Relaxed structures from a DFT study of interstitial He at the single Shockley stacking fault (4,2) on (0001) in SiC (P63mc)

They can include metastable forms and reference structures, such as a clean host or a free molecule. Learned potentials proposed many of the starting structures, and made any amorphous part.

A guest at one site (C144HeSi144), relaxed in r2SCAN:
289
Lattice="9.2357 -5.3322 0 0 10.6644 0 -1.5393 -0.8887 30.214" pbc="T T T"
Si 4.618 -2.667 0.002
Si 7.697 -2.667 0.001
Si 0 -0.001 0.001
Si 3.079 -0.001 0.001
Si 6.158 -0.001 0.001
Si 1.54 2.665 0.001
Si 4.618 2.665 0.001
Si 7.697 2.665 0.002
Si 0.001 5.331 0.001
Si 3.079 5.331 0.001
Si 6.158 5.331 0.001
Si 1.54 7.998 0.001
C 4.618 -2.667 1.895
C 7.697 -2.667 1.895
C 0.001 -0.001 1.895
C 3.079 -0.001 1.895
C 6.158 -0.001 1.895
C 1.54 2.665 1.895
C 4.618 2.665 1.895
C 7.697 2.665 1.895
C 0.001 5.331 1.895
C 3.079 5.331 1.895
C 6.158 5.331 1.895
C 1.54 7.998 1.895
Si 6.158 -3.556 2.519
Si 1.54 -0.889 2.519
Si 4.618 -0.889 2.519
Si 7.697 -0.889 2.519
Si 0.001 1.777 2.519
Si 3.079 1.777 2.519
Si 6.158 1.777 2.519
Si 1.54 4.443 2.519
Si 4.618 4.443 2.519
Si 7.697 4.443 2.519
Si 0.001 7.109 2.519
Si 3.079 7.109 2.519
C 6.158 -3.555 4.407
C 1.54 -0.889 4.407
C 4.618 -0.889 4.407
C 7.697 -0.889 4.407
C 0.001 1.777 4.407
C 3.079 1.777 4.407
C 6.158 1.777 4.407
C 1.54 4.443 4.407
C 4.618 4.443 4.407
C 7.697 4.443 4.407
C 0.001 7.109 4.407
C 3.079 7.109 4.407
Si 7.697 -4.444 5.034
Si 3.079 -1.778 5.034
Si 6.158 -1.778 5.034
Si 1.54 0.888 5.034
Si 4.618 0.888 5.034
Si 7.697 0.888 5.034
Si 0.001 3.554 5.034
Si 3.079 3.554 5.034
Si 6.158 3.554 5.034
Si 1.54 6.22 5.034
Si 4.618 6.22 5.034
Si 0.001 8.886 5.034
C 7.697 -4.444 6.921
C 3.079 -1.778 6.921
C 6.158 -1.778 6.921
C 1.54 0.888 6.921
C 4.618 0.888 6.921
C 7.697 0.888 6.921
C 0.001 3.554 6.921
C 3.079 3.554 6.921
C 6.158 3.554 6.921
C 1.54 6.22 6.921
C 4.618 6.22 6.921
C 0.001 8.887 6.921
Si 4.618 -2.667 7.552
Si 7.697 -2.667 7.552
Si 0.001 0 7.552
Si 3.079 0 7.553
Si 6.158 0 7.552
Si 1.54 2.666 7.552
Si 4.618 2.666 7.552
Si 7.697 2.666 7.552
Si 0.001 5.332 7.552
Si 3.079 5.332 7.552
Si 6.158 5.332 7.552
Si 1.54 7.998 7.552
C 4.618 -2.666 9.445
C 7.697 -2.666 9.445
C 0.001 0 9.445
C 3.079 0 9.446
C 6.158 0 9.446
C 1.54 2.666 9.445
C 4.618 2.666 9.446
C 7.697 2.666 9.446
C 0 5.332 9.446
C 3.079 5.332 9.446
C 6.158 5.332 9.446
C 1.54 7.998 9.446
Si 7.697 -4.444 10.071
Si 3.079 -1.778 10.07
Si 6.158 -1.778 10.07
Si 1.54 0.889 10.071
Si 4.618 0.888 10.07
Si 7.697 0.889 10.07
Si 0.001 3.554 10.071
Si 3.079 3.554 10.07
Si 6.157 3.555 10.07
Si 1.54 6.221 10.07
Si 4.618 6.221 10.07
Si 0.001 8.887 10.07
C 7.697 -4.443 11.958
C 3.08 -1.778 11.958
C 6.159 -1.778 11.957
C 1.54 0.889 11.958
C 4.619 0.888 11.958
C 7.697 0.889 11.958
C 0 3.554 11.958
C 3.078 3.554 11.957
C 6.157 3.555 11.958
C 1.54 6.221 11.958
C 4.618 6.22 11.958
C 0 8.888 11.957
Si 6.157 -3.555 12.585
Si 1.54 -0.889 12.585
Si 4.62 -0.89 12.584
Si 7.697 -0.889 12.585
Si 0 1.777 12.587
Si 3.079 1.777 12.585
Si 6.158 1.777 12.585
Si 1.539 4.444 12.585
Si 4.617 4.442 12.584
Si 7.696 4.444 12.585
Si 0 7.111 12.584
Si 3.079 7.109 12.585
C 6.157 -3.556 14.473
C 1.541 -0.889 14.473
C 4.622 -0.891 14.471
C 7.698 -0.887 14.473
C 0 1.777 14.476
C 3.08 1.776 14.473
C 6.157 1.777 14.474
C 1.539 4.445 14.473
C 4.614 4.441 14.471
C 7.695 4.444 14.473
C 0 7.114 14.471
C 3.079 7.109 14.474
Si 4.619 -2.668 15.101
Si 7.695 -2.665 15.102
Si 0 -0.002 15.102
Si 3.084 -0.003 15.093
Si 6.159 0 15.101
Si 1.541 2.667 15.102
Si 4.618 2.664 15.101
Si 7.696 2.667 15.101
Si 0 5.338 15.093
Si 3.077 5.332 15.101
Si 6.152 5.329 15.093
Si 1.541 8 15.101
C 4.619 -2.67 16.99
C 7.691 -2.663 16.987
C 0 -0.007 16.987
C 3.098 -0.011 16.98
C 6.161 0.001 16.99
C 1.545 2.669 16.987
C 4.617 2.663 16.99
C 7.694 2.668 16.99
C 3.076 5.333 16.99
C 6.138 5.321 16.98
C 0 5.354 16.98
C 1.542 8 16.99
Si 7.658 -4.466 17.606
Si 3.083 -1.783 17.623
Si 6.156 -1.777 17.62
Si 1.578 0.866 17.606
Si 4.625 0.887 17.623
Si 7.694 0.895 17.623
Si 6.153 3.549 17.623
Si 0 3.599 17.606
Si 3.08 3.555 17.62
Si 1.542 6.227 17.623
Si 4.611 6.219 17.623
Si 0 8.885 17.62
He 0 1.777 18.459
C 7.671 -4.459 19.524
C 3.081 -1.78 19.517
C 6.152 -1.775 19.516
C 1.565 0.874 19.524
C 4.621 0.887 19.517
C 7.696 0.891 19.517
C 0 3.584 19.524
C 3.084 3.557 19.516
C 6.155 3.552 19.517
C 1.54 6.224 19.517
C 4.615 6.22 19.517
C 0 8.88 19.516
Si 4.618 -2.668 20.142
Si 7.686 -2.66 20.148
Si 0 -0.013 20.148
Si 6.159 0.001 20.142
Si 1.55 2.672 20.148
Si 4.619 2.664 20.143
Si 7.695 2.666 20.143
Si 3.078 5.333 20.142
Si 1.541 7.998 20.142
Si 3.089 -0.006 20.151
Si 0 5.343 20.151
Si 6.148 5.326 20.151
C 4.618 -2.667 22.031
C 7.695 -2.666 22.033
C 0 -0.002 22.033
C 3.083 -0.003 22.037
C 6.158 0 22.031
C 1.541 2.666 22.033
C 4.618 2.665 22.031
C 7.696 2.666 22.031
C 0 5.337 22.036
C 3.078 5.332 22.031
C 6.153 5.329 22.037
C 1.54 7.998 22.031
Si 6.156 -3.557 22.665
Si 1.542 -0.89 22.665
Si 4.621 -0.891 22.666
Si 7.697 -0.887 22.665
Si 0 1.777 22.662
Si 3.08 1.775 22.665
Si 6.157 1.777 22.663
Si 1.539 4.445 22.665
Si 4.615 4.441 22.666
Si 7.695 4.442 22.665
Si 0 7.112 22.666
Si 3.079 7.109 22.663
C 6.157 -3.556 24.558
C 1.54 -0.89 24.558
C 4.62 -0.89 24.559
C 7.697 -0.889 24.558
C 0 1.777 24.556
C 3.079 1.776 24.558
C 6.157 1.777 24.557
C 1.539 4.443 24.558
C 4.617 4.442 24.559
C 7.696 4.443 24.558
C 0 7.11 24.559
C 3.079 7.109 24.557
Si 4.618 -2.667 25.183
Si 7.697 -2.667 25.182
Si 0 -0.001 25.182
Si 3.08 -0.001 25.182
Si 6.158 -0.001 25.183
Si 1.54 2.665 25.182
Si 4.618 2.665 25.183
Si 7.696 2.666 25.183
Si 0 5.332 25.182
Si 3.078 5.331 25.183
Si 6.157 5.331 25.182
Si 1.54 7.998 25.183
C 4.618 -2.667 27.07
C 7.697 -2.667 27.07
C 0 -0.001 27.07
C 3.079 -0.001 27.07
C 6.158 -0.001 27.07
C 1.54 2.665 27.07
C 4.618 2.665 27.07
C 7.697 2.665 27.07
C 0 5.332 27.07
C 3.079 5.331 27.07
C 6.157 5.331 27.07
C 1.54 7.998 27.07
Si 7.697 -4.444 27.696
Si 3.079 -1.778 27.697
Si 6.158 -1.778 27.696
Si 1.54 0.888 27.696
Si 4.618 0.888 27.697
Si 7.697 0.888 27.697
Si 0 3.554 27.696
Si 3.079 3.554 27.697
Si 6.157 3.554 27.697
Si 1.54 6.22 27.697
Si 4.618 6.22 27.697
Si 0 8.886 27.697
C 7.697 -4.444 29.584
C 3.079 -1.778 29.584
C 6.158 -1.778 29.584
C 1.54 0.888 29.584
C 4.618 0.888 29.584
C 7.697 0.888 29.584
C 0.001 3.554 29.584
C 3.079 3.554 29.584
C 6.158 3.554 29.584
C 1.54 6.22 29.584
C 4.618 6.22 29.584
C 0.001 8.886 29.584

A guest at one site (C144HeSi144), relaxed in r2SCAN:
289
Lattice="9.2357 -5.3322 0 0 10.6644 0 -1.5393 -0.8887 30.214" pbc="T T T"
Si 4.619 -2.667 0.001
Si 7.697 -2.667 0.001
Si 0.001 -0.001 0.001
Si 3.08 -0.001 0.001
Si 6.158 -0.001 0.001
Si 1.54 2.666 0.001
Si 4.619 2.666 0.001
Si 7.697 2.666 0.001
Si 0.001 5.332 0.001
Si 3.08 5.332 0.001
Si 6.158 5.332 0.001
Si 1.54 7.998 0.001
C 4.619 -2.667 1.894
C 7.697 -2.667 1.894
C 0.001 -0.001 1.894
C 3.08 -0.001 1.894
C 6.158 -0.001 1.894
C 1.54 2.666 1.894
C 4.619 2.666 1.894
C 7.697 2.666 1.894
C 0.001 5.332 1.894
C 3.08 5.332 1.894
C 6.158 5.332 1.894
C 1.54 7.998 1.894
Si 6.158 -3.555 2.518
Si 1.54 -0.889 2.518
Si 4.619 -0.889 2.518
Si 7.697 -0.889 2.518
Si 0.001 1.777 2.518
Si 3.08 1.777 2.518
Si 6.158 1.777 2.518
Si 1.54 4.443 2.518
Si 4.619 4.443 2.518
Si 7.697 4.443 2.518
Si 0.001 7.109 2.518
Si 3.08 7.109 2.518
C 6.158 -3.555 4.406
C 1.54 -0.889 4.406
C 4.619 -0.889 4.406
C 7.697 -0.889 4.406
C 0.001 1.777 4.406
C 3.08 1.777 4.406
C 6.158 1.777 4.406
C 1.54 4.443 4.406
C 4.619 4.443 4.406
C 7.697 4.443 4.406
C 0.001 7.109 4.406
C 3.08 7.109 4.406
Si 7.697 -4.444 5.032
Si 3.08 -1.778 5.032
Si 6.158 -1.778 5.032
Si 1.54 0.888 5.032
Si 4.619 0.888 5.032
Si 7.697 0.888 5.032
Si 0.001 3.554 5.032
Si 3.08 3.554 5.032
Si 6.158 3.554 5.032
Si 1.54 6.221 5.032
Si 4.619 6.22 5.032
Si 0.001 8.887 5.032
C 7.697 -4.444 6.919
C 3.08 -1.778 6.919
C 6.158 -1.778 6.919
C 1.54 0.888 6.919
C 4.619 0.888 6.919
C 7.697 0.888 6.919
C 0.001 3.555 6.919
C 3.079 3.555 6.919
C 6.158 3.554 6.919
C 1.54 6.221 6.919
C 4.619 6.22 6.919
C 0.001 8.887 6.919
Si 4.619 -2.667 7.55
Si 7.698 -2.667 7.55
Si 0.001 0 7.551
Si 3.079 0 7.551
Si 6.158 -0.001 7.55
Si 1.54 2.666 7.551
Si 4.618 2.665 7.55
Si 7.697 2.665 7.55
Si 0.001 5.332 7.55
Si 3.08 5.332 7.55
Si 6.158 5.332 7.55
Si 1.54 7.998 7.55
C 4.62 -2.667 9.443
C 7.699 -2.667 9.443
C 0.001 0 9.444
C 3.08 0 9.444
C 6.159 -0.001 9.443
C 1.54 2.666 9.444
C 4.618 2.665 9.443
C 7.696 2.665 9.443
C 0.001 5.333 9.443
C 3.079 5.333 9.443
C 6.157 5.331 9.443
C 1.54 7.999 9.443
Si 7.697 -4.445 10.067
Si 3.081 -1.778 10.067
Si 6.16 -1.779 10.067
Si 1.54 0.888 10.07
Si 4.619 0.887 10.067
Si 7.697 0.888 10.069
Si 0.002 3.555 10.067
Si 3.079 3.555 10.067
Si 6.156 3.553 10.067
Si 1.54 6.223 10.067
Si 4.619 6.221 10.069
Si 0 8.887 10.067
C 7.696 -4.446 11.955
C 3.082 -1.778 11.955
C 6.163 -1.78 11.954
C 1.54 0.888 11.958
C 4.62 0.886 11.955
C 7.697 0.888 11.957
C 0.002 3.557 11.955
C 3.078 3.557 11.955
C 6.154 3.552 11.955
C 1.54 6.226 11.955
C 4.619 6.221 11.957
C -0.002 8.886 11.955
Si 6.159 -3.557 12.584
Si 1.54 -0.892 12.583
Si 4.625 -0.892 12.576
Si 7.699 -0.889 12.584
Si -0.002 1.779 12.583
Si 3.082 1.779 12.583
Si 6.157 1.775 12.584
Si 1.54 4.45 12.576
Si 4.617 4.444 12.584
Si 7.691 4.44 12.576
Si 0 7.111 12.584
Si 3.081 7.111 12.584
C 6.159 -3.559 14.474
C 1.54 -0.902 14.464
C 4.643 -0.903 14.465
C 7.701 -0.888 14.474
C -0.011 1.784 14.464
C 3.091 1.784 14.464
C 6.157 1.773 14.474
C 4.615 4.445 14.474
C 7.674 4.429 14.465
C 1.54 4.471 14.465
C -0.002 7.112 14.474
C 3.083 7.112 14.474
Si 4.624 -2.674 15.103
Si 7.696 -2.666 15.1
Si -0.046 -0.027 15.083
Si 3.126 -0.027 15.083
Si 6.167 -0.001 15.103
Si 1.54 2.72 15.083
Si 4.62 2.666 15.1
Si 7.692 2.658 15.103
Si -0.003 5.34 15.103
Si 3.084 5.34 15.103
Si 6.149 5.331 15.103
Si 1.54 7.997 15.1
He 1.54 0.888 15.735
C 4.622 -2.669 16.991
C 7.699 -2.667 16.992
C -0.012 -0.008 17.002
C 3.092 -0.008 17.002
C 6.161 -0.002 16.991
C 1.54 2.68 17.002
C 4.617 2.665 16.992
C 7.695 2.664 16.991
C 0.001 5.335 16.991
C 3.08 5.335 16.991
C 6.155 5.33 16.991
C 1.54 8 16.992
Si 7.694 -4.447 17.627
Si 3.084 -1.779 17.627
Si 6.16 -1.779 17.623
Si 4.622 0.885 17.627
Si 7.697 0.888 17.624
Si 0.002 3.559 17.627
Si 3.078 3.559 17.627
Si 6.156 3.553 17.623
Si 1.54 6.223 17.623
Si 4.619 6.22 17.624
Si -0.003 8.885 17.627
Si 1.54 0.888 17.682
C 7.696 -4.443 19.522
C 3.079 -1.779 19.522
C 6.158 -1.778 19.519
C 1.54 0.888 19.547
C 4.62 0.889 19.522
C 7.697 0.888 19.518
C 0 3.555 19.522
C 3.081 3.555 19.522
C 6.158 3.555 19.519
C 1.54 6.22 19.519
C 4.619 6.221 19.518
C 0.001 8.885 19.522
Si 4.619 -2.667 20.145
Si 7.696 -2.666 20.146
Si 6.159 -0.001 20.145
Si 4.62 2.666 20.146
Si 7.697 2.665 20.145
Si 0.001 5.333 20.145
Si 3.08 5.333 20.145
Si 6.157 5.332 20.145
Si 1.54 7.997 20.146
Si -0.005 -0.004 20.153
Si 3.085 -0.004 20.153
Si 1.54 2.672 20.153
C 4.619 -2.667 22.032
C 7.697 -2.666 22.033
C -0.001 -0.001 22.037
C 3.081 -0.001 22.037
C 6.159 -0.001 22.032
C 1.54 2.668 22.037
C 4.619 2.666 22.033
C 7.697 2.665 22.032
C 0.001 5.332 22.032
C 3.079 5.332 22.032
C 6.157 5.331 22.032
C 1.54 7.998 22.033
Si 6.158 -3.556 22.664
Si 1.54 -0.89 22.666
Si 4.62 -0.89 22.666
Si 7.698 -0.889 22.664
Si 0 1.777 22.666
Si 3.08 1.777 22.666
Si 6.158 1.777 22.664
Si 1.54 4.445 22.666
Si 4.618 4.443 22.664
Si 7.696 4.442 22.666
Si 0.001 7.109 22.664
Si 3.08 7.109 22.664
C 6.158 -3.556 24.558
C 1.54 -0.889 24.558
C 4.619 -0.89 24.559
C 7.698 -0.889 24.558
C 0.001 1.777 24.558
C 3.08 1.777 24.558
C 6.158 1.777 24.558
C 1.54 4.444 24.559
C 4.618 4.443 24.558
C 7.697 4.443 24.559
C 0.001 7.109 24.558
C 3.08 7.109 24.558
Si 4.619 -2.667 25.183
Si 7.697 -2.667 25.182
Si 0.001 -0.001 25.183
Si 3.08 -0.001 25.183
Si 6.158 -0.001 25.183
Si 1.54 2.666 25.183
Si 4.619 2.666 25.182
Si 7.697 2.665 25.183
Si 0.001 5.332 25.183
Si 3.08 5.332 25.183
Si 6.158 5.332 25.183
Si 1.54 7.998 25.182
C 4.619 -2.667 27.07
C 7.697 -2.667 27.07
C 0.001 -0.001 27.07
C 3.08 -0.001 27.07
C 6.158 -0.001 27.07
C 1.54 2.666 27.07
C 4.619 2.666 27.07
C 7.697 2.665 27.07
C 0.001 5.332 27.07
C 3.08 5.332 27.07
C 6.158 5.332 27.07
C 1.54 7.998 27.07
Si 7.697 -4.444 27.696
Si 3.08 -1.778 27.696
Si 6.158 -1.778 27.696
Si 1.54 0.888 27.696
Si 4.619 0.888 27.696
Si 7.697 0.888 27.697
Si 0.001 3.554 27.696
Si 3.08 3.554 27.696
Si 6.158 3.554 27.696
Si 1.54 6.22 27.696
Si 4.619 6.22 27.697
Si 0.001 8.886 27.696
C 7.697 -4.444 29.584
C 3.08 -1.778 29.584
C 6.158 -1.778 29.584
C 1.54 0.888 29.584
C 4.619 0.888 29.584
C 7.697 0.888 29.584
C 0.001 3.554 29.584
C 3.08 3.554 29.584
C 6.158 3.554 29.584
C 1.54 6.22 29.584
C 4.619 6.22 29.584
C 0.001 8.886 29.584

A guest at one site (C144HeSi144), relaxed in r2SCAN:
289
Lattice="9.2357 -5.3322 0 0 10.6644 0 -1.5393 -0.8887 30.214" pbc="T T T"
Si 4.619 -2.667 0.001
Si 7.698 -2.667 0.001
Si 0.001 -0.001 0.001
Si 3.08 -0.001 0.001
Si 6.158 -0.001 0.001
Si 1.54 2.665 0.001
Si 4.619 2.665 0.001
Si 7.698 2.665 0.001
Si 0.001 5.332 0.001
Si 3.08 5.332 0.001
Si 6.158 5.332 0.001
Si 1.54 7.998 0.001
C 4.619 -2.667 1.894
C 7.698 -2.667 1.894
C 0.001 -0.001 1.894
C 3.08 -0.001 1.894
C 6.158 -0.001 1.894
C 1.541 2.666 1.894
C 4.619 2.666 1.894
C 7.698 2.666 1.893
C 0.001 5.332 1.894
C 3.08 5.332 1.894
C 6.158 5.332 1.894
C 1.541 7.998 1.894
Si 6.158 -3.555 2.518
Si 1.541 -0.889 2.518
Si 4.619 -0.889 2.518
Si 7.698 -0.889 2.518
Si 0.001 1.777 2.518
Si 3.08 1.777 2.518
Si 6.158 1.777 2.518
Si 1.541 4.443 2.518
Si 4.619 4.443 2.518
Si 7.698 4.443 2.518
Si 0.001 7.109 2.518
Si 3.08 7.109 2.518
C 6.158 -3.555 4.405
C 1.541 -0.889 4.405
C 4.619 -0.889 4.405
C 7.698 -0.889 4.405
C 0.001 1.777 4.405
C 3.08 1.777 4.405
C 6.158 1.777 4.405
C 1.541 4.443 4.405
C 4.619 4.443 4.405
C 7.698 4.443 4.405
C 0.001 7.109 4.405
C 3.08 7.109 4.405
Si 7.698 -4.444 5.031
Si 3.08 -1.778 5.031
Si 6.158 -1.778 5.031
Si 1.54 0.888 5.031
Si 4.619 0.888 5.031
Si 7.698 0.888 5.031
Si 0.001 3.554 5.031
Si 3.08 3.554 5.031
Si 6.158 3.554 5.031
Si 1.54 6.221 5.031
Si 4.619 6.221 5.031
Si 0.001 8.886 5.031
C 7.697 -4.444 6.918
C 3.08 -1.778 6.918
C 6.159 -1.778 6.918
C 1.54 0.888 6.918
C 4.619 0.888 6.919
C 7.698 0.888 6.918
C 0.001 3.554 6.918
C 3.08 3.555 6.918
C 6.159 3.554 6.918
C 1.54 6.221 6.918
C 4.619 6.221 6.918
C 0.001 8.886 6.918
Si 4.619 -2.666 7.55
Si 7.698 -2.667 7.55
Si 0 -0.001 7.549
Si 3.08 -0.001 7.549
Si 6.159 -0.001 7.549
Si 1.54 2.666 7.549
Si 4.619 2.666 7.549
Si 7.698 2.665 7.55
Si 0.002 5.332 7.55
Si 3.08 5.333 7.549
Si 6.158 5.332 7.55
Si 1.54 7.998 7.55
C 4.619 -2.666 9.443
C 7.698 -2.667 9.443
C -0.001 -0.002 9.441
C 3.08 -0.001 9.442
C 6.16 -0.002 9.441
C 1.54 2.666 9.442
C 4.619 2.666 9.442
C 7.697 2.665 9.443
C 0.002 5.332 9.443
C 3.08 5.334 9.441
C 6.157 5.332 9.443
C 1.54 7.999 9.443
Si 7.697 -4.445 10.067
Si 3.08 -1.778 10.068
Si 6.16 -1.778 10.067
Si 1.538 0.887 10.063
Si 4.622 0.887 10.063
Si 7.698 0.887 10.067
Si 0.001 3.554 10.067
Si 3.08 3.557 10.063
Si 6.158 3.554 10.067
Si 1.541 6.222 10.067
Si 4.619 6.222 10.067
Si 0 8.886 10.067
C 1.536 0.886 11.948
C 4.623 0.886 11.948
C 3.08 3.559 11.948
C 7.696 -4.445 11.955
C 3.08 -1.778 11.956
C 6.16 -1.779 11.955
C 7.699 0.887 11.955
C 0.001 3.554 11.956
C 6.158 3.554 11.956
C 1.541 6.223 11.955
C 4.619 6.223 11.955
C -0.001 8.886 11.955
Si 6.158 -3.555 12.584
Si 1.538 -0.89 12.58
Si 4.621 -0.89 12.58
Si 7.698 -0.89 12.585
Si -0.001 1.775 12.58
Si 3.079 1.777 12.559
Si 6.16 1.775 12.58
Si 1.541 4.446 12.58
Si 4.619 4.446 12.58
Si 7.697 4.443 12.585
Si 0.001 7.109 12.584
Si 3.08 7.11 12.585
C 3.079 1.777 14.424
C 6.158 -3.555 14.474
C 1.534 -0.897 14.469
C 4.625 -0.897 14.469
C 7.697 -0.889 14.475
C -0.009 1.776 14.469
C 6.168 1.776 14.469
C 7.698 4.443 14.475
C 1.536 4.452 14.469
C 4.623 4.452 14.469
C 0.001 7.109 14.474
C 3.08 7.108 14.475
Si 4.62 -2.671 15.103
Si 7.693 -2.665 15.103
Si 0 -0.001 15.103
Si 3.079 -0.027 15.083
Si 6.158 -0.001 15.103
Si 1.518 2.679 15.083
Si 4.641 2.679 15.083
Si 7.702 2.667 15.103
Si -0.002 5.335 15.103
Si 3.08 5.332 15.103
Si 6.162 5.335 15.103
Si 1.539 7.993 15.103
He 3.079 1.777 16.361
C 4.621 -2.674 16.993
C 7.69 -2.665 16.993
C -0.008 -0.005 16.993
C 3.079 -0.048 17.009
C 6.166 -0.005 16.993
C 1.499 2.689 17.009
C 4.659 2.689 17.009
C 7.704 2.667 16.993
C -0.004 5.338 16.993
C 3.08 5.341 16.993
C 6.163 5.337 16.993
C 1.538 7.991 16.993
Si 7.695 -4.44 17.626
Si 3.08 -1.801 17.633
Si 6.155 -1.782 17.626
Si 1.518 0.876 17.643
Si 4.64 0.875 17.643
Si 7.699 0.892 17.626
Si -0.02 3.566 17.633
Si 3.079 3.58 17.643
Si 6.178 3.566 17.633
Si 1.536 6.22 17.626
Si 4.624 6.22 17.626
Si 0.003 8.883 17.626
C 7.698 -4.443 19.521
C 3.079 -1.785 19.526
C 6.156 -1.778 19.521
C 1.536 0.886 19.53
C 4.622 0.886 19.53
C 7.697 0.89 19.521
C -0.006 3.558 19.526
C 3.079 3.558 19.53
C 6.164 3.558 19.526
C 1.539 6.219 19.521
C 4.62 6.219 19.521
C 0.002 8.886 19.521
Si 4.619 -2.669 20.149
Si 7.695 -2.666 20.149
Si 3.079 -0.005 20.147
Si 1.536 2.668 20.147
Si 4.622 2.668 20.147
Si 7.699 2.666 20.149
Si -0.001 5.333 20.149
Si 6.16 5.333 20.149
Si 1.54 7.996 20.149
Si -0.002 -0.002 20.15
Si 6.161 -0.002 20.15
Si 3.079 5.335 20.15
C 4.619 -2.667 22.036
C 7.696 -2.667 22.035
C -0.001 -0.001 22.036
C 3.079 -0.002 22.034
C 6.16 -0.001 22.036
C 1.539 2.666 22.034
C 4.62 2.666 22.034
C 7.698 2.665 22.035
C 0.001 5.333 22.035
C 3.079 5.333 22.036
C 6.158 5.333 22.035
C 1.539 7.997 22.035
Si 6.158 -3.555 22.668
Si 1.54 -0.89 22.666
Si 4.619 -0.89 22.666
Si 7.698 -0.89 22.667
Si 0 1.777 22.666
Si 3.079 1.777 22.664
Si 6.159 1.777 22.666
Si 1.54 4.443 22.666
Si 4.619 4.444 22.666
Si 7.697 4.443 22.667
Si 0.001 7.109 22.668
Si 3.079 7.11 22.667
C 6.158 -3.555 24.56
C 1.54 -0.889 24.559
C 4.619 -0.889 24.559
C 7.698 -0.89 24.56
C 0.001 1.777 24.559
C 3.08 1.777 24.558
C 6.158 1.777 24.559
C 1.54 4.443 24.559
C 4.619 4.443 24.559
C 7.697 4.443 24.56
C 0.001 7.109 24.56
C 3.079 7.109 24.56
Si 4.619 -2.667 25.184
Si 7.697 -2.667 25.184
Si 0.001 -0.001 25.183
Si 3.08 -0.001 25.183
Si 6.158 -0.001 25.183
Si 1.54 2.665 25.183
Si 4.619 2.665 25.183
Si 7.697 2.665 25.184
Si 0.001 5.331 25.184
Si 3.079 5.332 25.183
Si 6.158 5.332 25.184
Si 1.54 7.998 25.184
C 4.619 -2.667 27.071
C 7.698 -2.667 27.071
C 0.001 -0.001 27.071
C 3.08 -0.001 27.07
C 6.158 -0.001 27.071
C 1.54 2.665 27.07
C 4.619 2.665 27.07
C 7.697 2.665 27.071
C 0.001 5.332 27.071
C 3.08 5.332 27.071
C 6.158 5.332 27.071
C 1.54 7.998 27.071
Si 7.697 -4.444 27.697
Si 3.08 -1.778 27.697
Si 6.158 -1.778 27.697
Si 1.54 0.888 27.697
Si 4.619 0.888 27.697
Si 7.697 0.888 27.697
Si 0.001 3.554 27.697
Si 3.08 3.554 27.697
Si 6.158 3.554 27.697
Si 1.54 6.22 27.697
Si 4.619 6.22 27.697
Si 0.001 8.886 27.697
C 7.698 -4.444 29.584
C 3.08 -1.778 29.584
C 6.158 -1.778 29.584
C 1.54 0.888 29.584
C 4.619 0.888 29.584
C 7.698 0.888 29.584
C 0.001 3.554 29.584
C 3.08 3.554 29.584
C 6.158 3.554 29.584
C 1.54 6.22 29.584
C 4.619 6.22 29.584
C 0.001 8.886 29.584
